Relaxed structures from a DFT study of the bcc Mo(110) / 7 atomic planes of hcp Ru(0001) / bcc Mo(110) junction

They can include metastable forms and reference structures, such as a clean host or a free molecule. Learned potentials proposed many of the starting structures, and made any amorphous part.

The stack (Mo140Ru105), relaxed in r2SCAN under constraints:
245
Lattice="8.1615 0 0 1.4613 11.9069 0 0 0 49" pbc="T T F"
Mo 1.51 0.425 6.5
Mo 4.529 1.276 6.5
Mo 7.548 2.126 6.5
Mo 2.406 2.977 6.5
Mo 5.425 3.827 6.5
Mo 8.444 4.678 6.5
Mo 3.302 5.528 6.5
Mo 6.321 6.379 6.5
Mo 1.179 7.229 6.5
Mo 4.198 8.08 6.5
Mo 7.217 8.93 6.5
Mo 2.075 9.781 6.5
Mo 5.094 10.631 6.5
Mo 8.113 11.482 6.5
Mo 0 0 8.739
Mo 3.019 0.85 8.739
Mo 6.038 1.701 8.739
Mo 0.896 2.551 8.739
Mo 3.915 3.402 8.739
Mo 6.935 4.252 8.739
Mo 1.792 5.103 8.739
Mo 4.811 5.953 8.739
Mo 7.831 6.804 8.739
Mo 2.688 7.654 8.739
Mo 5.708 8.505 8.739
Mo 8.727 9.355 8.739
Mo 3.584 10.206 8.739
Mo 6.604 11.056 8.739
Mo 1.513 0.432 10.982
Mo 4.528 1.275 10.988
Mo 7.545 2.121 10.983
Mo 2.402 2.98 10.986
Mo 5.42 3.824 10.981
Mo 8.438 4.672 10.974
Mo 3.299 5.529 10.978
Mo 6.322 6.375 10.973
Mo 1.179 7.228 10.966
Mo 4.2 8.082 10.976
Mo 7.222 8.931 10.977
Mo 2.082 9.786 10.972
Mo 5.099 10.634 10.984
Mo 8.118 11.479 10.987
Mo 3.03 0.859 13.229
Mo 6.021 1.693 13.226
Mo 0.87 2.555 13.232
Mo 3.893 3.404 13.221
Mo 6.904 4.244 13.217
Mo 1.764 5.122 13.205
Mo 4.8 5.952 13.196
Mo 7.831 6.789 13.207
Mo 2.696 7.671 13.202
Mo 5.73 8.496 13.196
Mo 8.758 9.334 13.207
Mo 3.614 10.219 13.214
Mo 6.626 11.054 13.221
Mo 1.481 11.905 13.231
Mo 2.356 3.075 15.439
Mo 3.264 5.571 15.427
Mo 4.227 8.061 15.425
Mo 7.313 8.902 15.441
Mo 5.168 10.578 15.446
Mo 8.186 11.4 15.442
Mo 1.633 0.5 15.469
Mo 4.503 1.282 15.534
Mo 7.388 2.061 15.456
Mo 5.342 3.881 15.478
Mo 8.313 4.645 15.461
Mo 6.326 6.404 15.456
Mo 1.189 7.215 15.463
Mo 2.207 9.801 15.457
Ru 5.289 2.455 17.746
Ru 3.894 4.756 17.748
Ru 6.604 4.804 17.69
Ru 1.253 4.853 17.695
Ru 5.194 7.203 17.73
Ru 7.907 7.191 17.659
Ru 2.548 7.261 17.678
Ru 3.876 9.624 17.696
Ru 6.518 9.636 17.747
Ru 9.217 9.585 17.678
Ru 3.761 0.009 17.76
Ru 6.462 0.119 17.797
Ru 2.536 2.34 17.777
Ru 8.038 2.497 17.769
Ru 2.471 11.897 17.776
Ru 2.524 3.99 19.846
Ru 7.977 4.045 19.841
Ru 1.158 6.414 19.805
Ru 3.872 6.378 19.83
Ru 6.602 6.382 19.836
Ru 2.501 8.784 19.824
Ru 5.228 8.767 19.846
Ru 7.942 8.751 19.83
Ru 1.139 1.62 19.877
Ru 3.867 1.636 19.893
Ru 6.598 1.662 19.872
Ru 5.254 4.015 19.872
Ru 9.309 11.128 19.862
Ru 3.881 11.153 19.871
Ru 6.61 11.163 19.873
Ru 1.158 4.822 21.94
Ru 2.513 7.193 21.93
Ru 5.236 7.186 21.943
Ru 7.955 7.183 21.942
Ru 3.879 9.561 21.937
Ru 6.607 9.563 21.947
Ru 9.319 9.551 21.943
Ru 1.083 0.031 21.957
Ru 3.805 0.04 21.956
Ru 6.534 0.049 21.963
Ru 2.497 2.428 21.96
Ru 5.219 2.432 21.962
Ru 7.945 2.445 21.96
Ru 3.871 4.808 21.951
Ru 6.598 4.814 21.954
Ru 1.127 1.629 24.076
Ru 3.848 1.625 24.076
Ru 6.573 1.632 24.076
Ru 2.504 4.017 24.076
Ru 5.229 4.015 24.076
Ru 7.957 4.019 24.076
Ru 1.16 6.398 24.076
Ru 3.871 6.396 24.076
Ru 6.597 6.399 24.076
Ru 2.527 8.77 24.077
Ru 5.243 8.771 24.076
Ru 7.967 8.77 24.076
Ru 3.91 11.143 24.076
Ru 6.629 11.148 24.076
Ru 9.351 11.144 24.076
Ru 1.083 0.031 26.197
Ru 3.804 0.039 26.198
Ru 6.533 0.048 26.19
Ru 2.497 2.428 26.192
Ru 5.218 2.432 26.19
Ru 7.944 2.445 26.191
Ru 1.159 4.822 26.211
Ru 3.872 4.808 26.201
Ru 6.598 4.814 26.197
Ru 2.514 7.193 26.222
Ru 5.236 7.186 26.209
Ru 7.956 7.183 26.21
Ru 3.879 9.561 26.216
Ru 6.607 9.563 26.206
Ru 9.32 9.552 26.21
Ru 1.137 1.62 28.275
Ru 3.866 1.636 28.259
Ru 6.597 1.661 28.28
Ru 2.525 3.991 28.305
Ru 5.254 4.016 28.278
Ru 7.978 4.046 28.308
Ru 1.16 6.415 28.347
Ru 3.873 6.378 28.323
Ru 6.603 6.382 28.315
Ru 2.501 8.784 28.33
Ru 5.229 8.767 28.307
Ru 7.943 8.751 28.322
Ru 9.308 11.128 28.293
Ru 3.879 11.153 28.283
Ru 6.609 11.162 28.279
Ru 3.76 0.01 30.395
Ru 6.454 0.118 30.358
Ru 2.532 2.338 30.374
Ru 5.288 2.454 30.403
Ru 8.035 2.5 30.378
Ru 3.897 4.755 30.403
Ru 5.197 7.2 30.422
Ru 6.52 9.635 30.406
Ru 2.467 11.904 30.381
Ru 6.607 4.804 30.461
Ru 1.255 4.851 30.455
Ru 7.91 7.191 30.493
Ru 2.551 7.261 30.474
Ru 3.877 9.626 30.458
Ru 9.218 9.585 30.476
Mo 4.531 1.27 32.619
Mo 1.661 0.489 32.684
Mo 7.414 2.052 32.696
Mo 2.379 3.069 32.713
Mo 5.361 3.872 32.672
Mo 8.328 4.634 32.692
Mo 3.283 5.565 32.725
Mo 6.342 6.397 32.695
Mo 1.204 7.206 32.689
Mo 4.245 8.055 32.727
Mo 7.333 8.896 32.71
Mo 2.224 9.79 32.695
Mo 5.189 10.57 32.707
Mo 8.213 11.393 32.71
Mo 3.053 0.85 34.924
Mo 6.044 1.685 34.926
Mo 0.893 2.547 34.919
Mo 3.915 3.396 34.931
Mo 6.924 4.236 34.935
Mo 1.783 5.114 34.947
Mo 7.851 6.781 34.945
Mo 8.778 9.326 34.946
Mo 3.635 10.21 34.939
Mo 6.648 11.045 34.932
Mo 1.503 11.896 34.922
Mo 4.82 5.944 34.956
Mo 2.715 7.663 34.95
Mo 5.75 8.488 34.957
Mo 1.534 0.423 37.171
Mo 4.549 1.267 37.165
Mo 7.567 2.113 37.169
Mo 2.423 2.971 37.166
Mo 5.441 3.815 37.172
Mo 8.459 4.663 37.178
Mo 3.32 5.52 37.174
Mo 6.342 6.367 37.179
Mo 1.2 7.219 37.186
Mo 4.221 8.074 37.177
Mo 7.243 8.922 37.176
Mo 2.103 9.777 37.181
Mo 5.12 10.625 37.169
Mo 8.139 11.471 37.166
Mo 3.04 0.842 39.414
Mo 6.06 1.692 39.414
Mo 0.917 2.543 39.414
Mo 3.937 3.393 39.414
Mo 6.956 4.244 39.414
Mo 1.813 5.094 39.414
Mo 4.833 5.945 39.414
Mo 7.852 6.795 39.414
Mo 2.71 7.646 39.414
Mo 5.729 8.496 39.414
Mo 8.748 9.347 39.414
Mo 3.606 10.197 39.414
Mo 6.625 11.048 39.414
Mo 1.483 11.898 39.414
Mo 1.531 0.417 41.653
Mo 4.55 1.267 41.653
Mo 7.569 2.118 41.653
Mo 2.427 2.968 41.653
Mo 5.446 3.819 41.653
Mo 8.465 4.669 41.653
Mo 3.323 5.52 41.653
Mo 6.342 6.37 41.653
Mo 1.2 7.221 41.653
Mo 4.219 8.071 41.653
Mo 7.238 8.922 41.653
Mo 2.096 9.772 41.653
Mo 5.115 10.623 41.653
Mo 8.135 11.473 41.653

The stack (Mo140Ru105), relaxed in r2SCAN under constraints:
245
Lattice="8.1615 0 0 1.4613 11.9069 0 0 0 49" pbc="T T F"
Mo 1.51 0.425 6.5
Mo 4.529 1.276 6.5
Mo 7.548 2.126 6.5
Mo 2.406 2.977 6.5
Mo 5.425 3.827 6.5
Mo 8.444 4.678 6.5
Mo 3.302 5.528 6.5
Mo 6.321 6.379 6.5
Mo 1.179 7.229 6.5
Mo 4.198 8.08 6.5
Mo 7.217 8.93 6.5
Mo 2.075 9.781 6.5
Mo 5.094 10.631 6.5
Mo 8.113 11.482 6.5
Mo 0 0 8.739
Mo 3.019 0.85 8.739
Mo 6.038 1.701 8.739
Mo 0.896 2.551 8.739
Mo 3.915 3.402 8.739
Mo 6.935 4.252 8.739
Mo 1.792 5.103 8.739
Mo 4.811 5.953 8.739
Mo 7.831 6.804 8.739
Mo 2.688 7.654 8.739
Mo 5.708 8.505 8.739
Mo 8.727 9.355 8.739
Mo 3.584 10.206 8.739
Mo 6.604 11.056 8.739
Mo 1.509 0.428 10.975
Mo 4.532 1.275 10.974
Mo 7.553 2.129 10.97
Mo 2.41 2.979 10.981
Mo 5.43 3.826 10.984
Mo 8.449 4.684 10.978
Mo 3.304 5.529 10.987
Mo 6.32 6.374 10.985
Mo 1.177 7.234 10.987
Mo 4.193 8.077 10.983
Mo 7.211 8.924 10.977
Mo 2.071 9.782 10.981
Mo 5.092 10.628 10.976
Mo 8.11 11.479 10.968
Mo 8.156 0.017 13.202
Mo 3.031 0.844 13.196
Mo 6.06 1.68 13.206
Mo 0.921 2.565 13.21
Mo 3.942 3.397 13.211
Mo 6.962 4.244 13.224
Mo 1.811 5.113 13.223
Mo 4.806 5.946 13.227
Mo 7.818 6.806 13.232
Mo 2.674 7.659 13.226
Mo 5.674 8.496 13.22
Mo 8.69 9.373 13.211
Mo 3.564 10.207 13.201
Mo 6.592 11.042 13.212
Mo 1.514 0.424 15.425
Mo 4.602 1.267 15.445
Mo 2.469 2.931 15.435
Mo 5.52 3.76 15.442
Mo 1.159 7.334 15.445
Mo 2.026 9.843 15.432
Mo 7.646 2.127 15.46
Mo 8.594 4.737 15.459
Mo 3.324 5.506 15.503
Mo 6.223 6.301 15.459
Mo 4.109 8.126 15.492
Mo 7.054 8.878 15.458
Mo 5.064 10.67 15.464
Mo 8.075 11.463 15.465
Ru 1.041 2.042 17.685
Ru 3.685 2.028 17.736
Ru 6.387 1.983 17.668
Ru 2.385 4.347 17.736
Ru 7.764 4.347 17.737
Ru 5.238 9.12 17.705
Ru 8.037 9.159 17.711
Ru 3.834 11.491 17.733
Ru 6.546 11.501 17.665
Ru 9.353 11.569 17.678
Ru 5.046 4.429 17.778
Ru 1.102 6.639 17.79
Ru 3.866 6.744 17.764
Ru 6.607 6.821 17.808
Ru 2.523 9.057 17.759
Ru 2.388 1.171 19.838
Ru 5.109 1.161 19.828
Ru 7.827 1.195 19.815
Ru 6.462 3.534 19.844
Ru 2.497 10.686 19.83
Ru 5.227 10.697 19.847
Ru 7.948 10.728 19.812
Ru 1.03 3.563 19.854
Ru 3.76 3.563 19.867
Ru 2.46 5.944 19.889
Ru 7.893 5.925 19.883
Ru 5.194 5.963 19.875
Ru 1.138 8.303 19.857
Ru 3.865 8.327 19.885
Ru 6.592 8.362 19.863
Ru 1.042 1.974 21.934
Ru 3.766 1.971 21.944
Ru 6.482 1.964 21.944
Ru 7.936 9.134 21.945
Ru 3.857 11.501 21.94
Ru 6.58 11.498 21.94
Ru 9.299 11.509 21.927
Ru 7.856 4.339 21.956
Ru 2.416 4.35 21.953
Ru 5.145 4.355 21.96
Ru 1.1 6.732 21.967
Ru 3.819 6.739 21.963
Ru 6.546 6.751 21.969
Ru 2.485 9.117 21.955
Ru 5.21 9.123 21.955
Ru 2.408 1.182 24.074
Ru 5.132 1.181 24.067
Ru 7.857 1.182 24.072
Ru 1.067 3.558 24.087
Ru 3.782 3.559 24.086
Ru 6.506 3.559 24.077
Ru 2.449 5.935 24.087
Ru 5.168 5.939 24.082
Ru 7.889 5.935 24.08
Ru 1.113 8.32 24.079
Ru 3.835 8.318 24.081
Ru 6.558 8.323 24.081
Ru 2.496 10.707 24.068
Ru 5.219 10.706 24.063
Ru 7.946 10.709 24.069
Ru 1.064 1.985 26.214
Ru 3.78 1.972 26.202
Ru 6.505 1.977 26.203
Ru 7.867 4.348 26.216
Ru 2.425 4.357 26.227
Ru 5.149 4.352 26.214
Ru 1.075 6.721 26.214
Ru 3.797 6.73 26.217
Ru 6.524 6.733 26.209
Ru 2.464 9.11 26.196
Ru 5.186 9.119 26.191
Ru 7.914 9.129 26.186
Ru 3.87 11.501 26.188
Ru 6.591 11.506 26.186
Ru 9.317 11.519 26.188
Ru 2.433 1.156 28.308
Ru 5.164 1.18 28.282
Ru 7.887 1.21 28.315
Ru 3.783 3.545 28.324
Ru 6.512 3.547 28.316
Ru 1.069 3.581 28.349
Ru 5.143 5.936 28.306
Ru 7.854 5.919 28.321
Ru 2.415 5.951 28.327
Ru 1.065 8.3 28.287
Ru 3.799 8.324 28.281
Ru 6.529 8.334 28.281
Ru 2.515 10.696 28.276
Ru 5.243 10.712 28.26
Ru 7.974 10.739 28.282
Ru 3.803 1.926 30.405
Ru 5.103 4.374 30.424
Ru 6.431 6.807 30.406
Ru 2.39 9.058 30.375
Ru 5.142 9.083 30.39
Ru 7.849 9.194 30.351
Ru 3.913 11.418 30.378
Ru 6.662 11.529 30.411
Ru 9.416 11.567 30.39
Ru 1.162 2.021 30.46
Ru 6.512 1.971 30.468
Ru 2.456 4.429 30.474
Ru 7.816 4.358 30.495
Ru 0.967 6.755 30.472
Ru 3.788 6.79 30.455
Mo 5.845 10.369 32.62
Mo 2.244 0.249 32.716
Mo 5.233 1.056 32.677
Mo 8.206 1.822 32.693
Mo 3.156 2.742 32.726
Mo 6.22 3.577 32.699
Mo 1.085 4.391 32.69
Mo 4.119 5.234 32.726
Mo 7.204 6.074 32.713
Mo 2.099 6.981 32.696
Mo 5.055 7.754 32.705
Mo 8.065 8.573 32.711
Mo 2.972 9.586 32.685
Mo 8.733 11.144 32.698
Mo 3.781 0.579 34.934
Mo 6.793 1.419 34.936
Mo 1.653 2.298 34.949
Mo 7.721 3.964 34.947
Mo 8.647 6.51 34.946
Mo 3.502 7.394 34.939
Mo 6.512 8.229 34.932
Mo 1.367 9.081 34.923
Mo 4.378 9.941 34.924
Mo 7.368 10.776 34.928
Mo 2.217 11.639 34.923
Mo 4.69 3.127 34.957
Mo 2.586 4.846 34.95
Mo 5.619 5.672 34.957
Mo 2.29 0.155 37.168
Mo 5.308 0.999 37.174
Mo 8.326 1.847 37.18
Mo 3.187 2.704 37.176
Mo 6.21 3.551 37.181
Mo 1.067 4.404 37.187
Mo 4.088 5.257 37.177
Mo 7.11 6.106 37.177
Mo 1.971 6.961 37.181
Mo 4.987 7.809 37.17
Mo 8.006 8.654 37.166
Mo 2.862 9.514 37.171
Mo 5.877 10.358 37.166
Mo 8.894 11.203 37.171
Mo 3.803 0.577 39.415
Mo 6.823 1.428 39.415
Mo 1.68 2.278 39.415
Mo 4.699 3.129 39.415
Mo 7.719 3.979 39.415
Mo 2.576 4.83 39.415
Mo 5.595 5.68 39.415
Mo 8.615 6.531 39.415
Mo 3.472 7.381 39.415
Mo 6.492 8.232 39.415
Mo 1.349 9.082 39.415
Mo 4.368 9.933 39.415
Mo 7.388 10.783 39.415
Mo 2.245 11.634 39.415
Mo 2.294 0.152 41.654
Mo 5.313 1.003 41.654
Mo 8.332 1.853 41.654
Mo 3.19 2.704 41.654
Mo 6.209 3.554 41.654
Mo 1.067 4.405 41.654
Mo 4.086 5.255 41.654
Mo 7.105 6.106 41.654
Mo 1.963 6.956 41.654
Mo 4.982 7.807 41.654
Mo 8.001 8.657 41.654
Mo 2.859 9.508 41.654
Mo 5.878 10.358 41.654
Mo 8.897 11.208 41.654

The stack (Mo140Ru105), relaxed in r2SCAN under constraints:
245
Lattice="8.1615 0 0 1.4613 11.9069 0 0 0 49" pbc="T T F"
Mo 1.51 0.425 6.5
Mo 4.529 1.276 6.5
Mo 7.548 2.126 6.5
Mo 2.406 2.977 6.5
Mo 5.425 3.827 6.5
Mo 8.444 4.678 6.5
Mo 3.302 5.528 6.5
Mo 6.321 6.379 6.5
Mo 1.179 7.229 6.5
Mo 4.198 8.08 6.5
Mo 7.217 8.93 6.5
Mo 2.075 9.781 6.5
Mo 5.094 10.631 6.5
Mo 8.113 11.482 6.5
Mo 0 0 8.739
Mo 3.019 0.85 8.739
Mo 6.038 1.701 8.739
Mo 0.896 2.551 8.739
Mo 3.915 3.402 8.739
Mo 6.935 4.252 8.739
Mo 1.792 5.103 8.739
Mo 4.811 5.953 8.739
Mo 7.831 6.804 8.739
Mo 2.688 7.654 8.739
Mo 5.708 8.505 8.739
Mo 8.727 9.355 8.739
Mo 3.584 10.206 8.739
Mo 6.604 11.056 8.739
Mo 1.506 0.423 10.968
Mo 4.529 1.278 10.976
Mo 7.552 2.126 10.975
Mo 2.411 2.981 10.971
Mo 5.429 3.83 10.982
Mo 8.449 4.677 10.985
Mo 3.307 5.535 10.979
Mo 6.323 6.38 10.988
Mo 1.177 7.225 10.986
Mo 4.196 8.085 10.987
Mo 7.212 8.928 10.982
Mo 2.068 9.775 10.977
Mo 5.09 10.632 10.98
Mo 8.111 11.479 10.975
Mo 3.016 0.867 13.202
Mo 6.052 1.694 13.196
Mo 0.92 2.53 13.206
Mo 3.941 3.415 13.211
Mo 6.961 4.247 13.213
Mo 1.818 5.096 13.226
Mo 4.83 5.962 13.225
Mo 7.823 6.796 13.228
Mo 2.674 7.656 13.233
Mo 5.692 8.509 13.226
Mo 8.693 9.346 13.22
Mo 3.549 10.223 13.211
Mo 6.584 11.056 13.201
Mo 9.613 11.892 13.211
Mo 4.536 1.271 15.426
Mo 7.626 2.116 15.443
Mo 5.491 3.777 15.439
Mo 8.539 4.609 15.44
Mo 4.17 8.185 15.446
Mo 5.047 10.691 15.431
Mo 1.478 0.408 15.464
Mo 2.508 2.982 15.46
Mo 3.45 5.589 15.462
Mo 6.337 6.358 15.511
Mo 1.068 7.156 15.459
Mo 7.128 8.977 15.492
Mo 1.916 9.732 15.458
Mo 8.088 11.518 15.462
Ru 5.411 0.429 17.733
Ru 8.123 0.437 17.66
Ru 2.767 0.503 17.679
Ru 1.263 2.826 17.667
Ru 4.08 2.88 17.688
Ru 6.725 2.87 17.741
Ru 2.647 5.183 17.741
Ru 5.424 5.184 17.742
Ru 2.917 9.999 17.713
Ru 8.279 9.96 17.697
Ru 8.089 5.27 17.782
Ru 4.154 7.482 17.789
Ru 6.918 7.59 17.761
Ru 1.498 7.66 17.806
Ru 5.567 9.9 17.757
Ru 2.704 2.034 19.815
Ru 5.427 2.01 19.838
Ru 8.147 2 19.833
Ru 5.537 11.528 19.83
Ru 8.268 11.537 19.85
Ru 2.826 11.57 19.808
Ru 1.342 4.375 19.851
Ru 4.072 4.403 19.858
Ru 6.801 4.403 19.866
Ru 2.779 6.768 19.886
Ru 5.509 6.787 19.893
Ru 8.242 6.807 19.872
Ru 4.184 9.147 19.855
Ru 1.476 9.206 19.857
Ru 6.911 9.172 19.886
Ru 2.713 0.441 21.934
Ru 5.435 0.433 21.946
Ru 8.157 0.432 21.941
Ru 1.358 2.801 21.939
Ru 4.077 2.81 21.934
Ru 6.803 2.809 21.946
Ru 2.738 5.181 21.95
Ru 5.459 5.192 21.951
Ru 8.187 5.196 21.958
Ru 1.433 7.596 21.969
Ru 4.15 7.579 21.964
Ru 6.869 7.586 21.96
Ru 2.819 9.976 21.952
Ru 5.532 9.962 21.958
Ru 8.256 9.969 21.956
Ru 2.723 2.018 24.078
Ru 5.442 2.018 24.07
Ru 8.162 2.018 24.077
Ru 1.383 4.393 24.074
Ru 4.105 4.391 24.085
Ru 6.824 4.392 24.071
Ru 2.784 6.781 24.073
Ru 5.503 6.778 24.088
Ru 8.225 6.78 24.066
Ru 1.45 9.17 24.076
Ru 4.169 9.171 24.074
Ru 6.885 9.169 24.09
Ru 2.817 11.552 24.075
Ru 5.535 11.551 24.073
Ru 8.253 11.551 24.086
Ru 2.712 0.43 26.212
Ru 5.431 0.439 26.225
Ru 8.152 0.434 26.206
Ru 1.36 2.809 26.205
Ru 4.075 2.799 26.209
Ru 6.797 2.808 26.217
Ru 2.748 5.201 26.188
Ru 5.46 5.184 26.197
Ru 8.183 5.194 26.198
Ru 1.434 7.586 26.194
Ru 4.159 7.598 26.193
Ru 6.874 7.579 26.19
Ru 2.814 9.968 26.203
Ru 5.536 9.975 26.216
Ru 8.249 9.962 26.197
Ru 2.697 1.997 28.321
Ru 5.418 2.031 28.326
Ru 8.145 2.015 28.31
Ru 1.364 4.41 28.281
Ru 4.063 4.375 28.292
Ru 6.796 4.4 28.281
Ru 2.813 6.815 28.281
Ru 5.516 6.773 28.277
Ru 8.242 6.789 28.257
Ru 6.902 9.144 28.311
Ru 1.468 9.168 28.278
Ru 4.192 9.199 28.31
Ru 2.817 11.534 28.314
Ru 8.25 11.532 28.328
Ru 5.536 11.569 28.346
Ru 8.111 0.451 30.421
Ru 1.274 2.884 30.406
Ru 5.385 5.147 30.379
Ru 8.141 5.162 30.396
Ru 2.678 5.272 30.354
Ru 6.911 7.493 30.375
Ru 1.504 7.607 30.409
Ru 4.252 7.651 30.381
Ru 8.273 9.911 30.402
Ru 2.662 0.438 30.495
Ru 5.465 0.509 30.476
Ru 3.972 2.832 30.473
Ru 6.793 2.871 30.46
Ru 2.821 9.958 30.466
Ru 5.631 10.007 30.461
Mo 8.886 6.426 32.617
Mo 4.106 0.451 32.689
Mo 7.144 1.297 32.727
Mo 2.07 2.139 32.712
Mo 5.125 3.038 32.696
Mo 8.087 3.815 32.707
Mo 2.943 4.638 32.71
Mo 6.017 5.641 32.685
Mo 3.609 7.204 32.696
Mo 6.737 8.219 32.715
Mo 1.562 9.026 32.675
Mo 4.53 9.786 32.693
Mo 7.643 10.713 32.726
Mo 2.545 11.549 32.697
Mo 2.588 0.026 34.946
Mo 3.516 2.571 34.946
Mo 6.533 3.456 34.939
Mo 1.384 4.291 34.932
Mo 4.4 5.142 34.922
Mo 7.412 6.003 34.924
Mo 2.241 6.838 34.927
Mo 5.251 7.699 34.921
Mo 8.274 8.548 34.932
Mo 3.123 9.388 34.936
Mo 6.144 10.267 34.948
Mo 5.615 0.908 34.95
Mo 0.487 1.734 34.957
Mo 9.18 11.097 34.957
Mo 4.098 0.465 37.187
Mo 7.119 1.319 37.177
Mo 1.98 2.167 37.177
Mo 5.002 3.022 37.181
Mo 8.019 3.87 37.17
Mo 2.876 4.715 37.166
Mo 5.894 5.575 37.171
Mo 8.909 6.419 37.166
Mo 3.765 7.264 37.171
Mo 6.783 8.123 37.167
Mo 1.64 8.967 37.173
Mo 4.658 9.815 37.179
Mo 7.68 10.672 37.176
Mo 2.541 11.519 37.18
Mo 2.589 0.04 39.415
Mo 5.608 0.89 39.415
Mo 0.466 1.741 39.415
Mo 3.485 2.591 39.415
Mo 6.504 3.442 39.415
Mo 1.362 4.292 39.415
Mo 4.381 5.142 39.415
Mo 7.401 5.993 39.415
Mo 2.258 6.843 39.415
Mo 5.277 7.694 39.415
Mo 8.297 8.544 39.415
Mo 3.154 9.395 39.415
Mo 6.174 10.245 39.415
Mo 9.193 11.096 39.415
Mo 4.099 0.465 41.654
Mo 7.118 1.315 41.654
Mo 1.976 2.166 41.654
Mo 4.995 3.016 41.654
Mo 8.014 3.867 41.654
Mo 2.872 4.717 41.654
Mo 5.891 5.568 41.654
Mo 8.91 6.418 41.654
Mo 3.768 7.269 41.654
Mo 6.787 8.119 41.654
Mo 1.645 8.97 41.654
Mo 4.664 9.82 41.654
Mo 7.683 10.671 41.654
Mo 2.541 11.521 41.654
